Relaxed surfaces of SiS2 (P-3m1)

Miller indices refer to the conventional cell with roughly a = 3.3 Å, c = 5.7 Å. A slab's termination, or an adsorbate's site, needn't be the most stable one. Unless it was free, the lattice is the bulk crystal's, which may come from another functional.

A (0001) slab (6 S and 3 Si atoms), relaxed in r2SCAN+D4:
9
Lattice="3.2781 0 0 -1.639 2.8389 0 0 0 28.1615" pbc="T T F"
S 1.639 0.946 6.864
Si 0 0 8.173
S 0 1.893 9.48
S 1.639 0.946 12.773
Si 0 0 14.081
S 0 1.893 15.388
S 1.639 0.946 18.681
Si 0 0 19.989
S 0 1.893 21.297
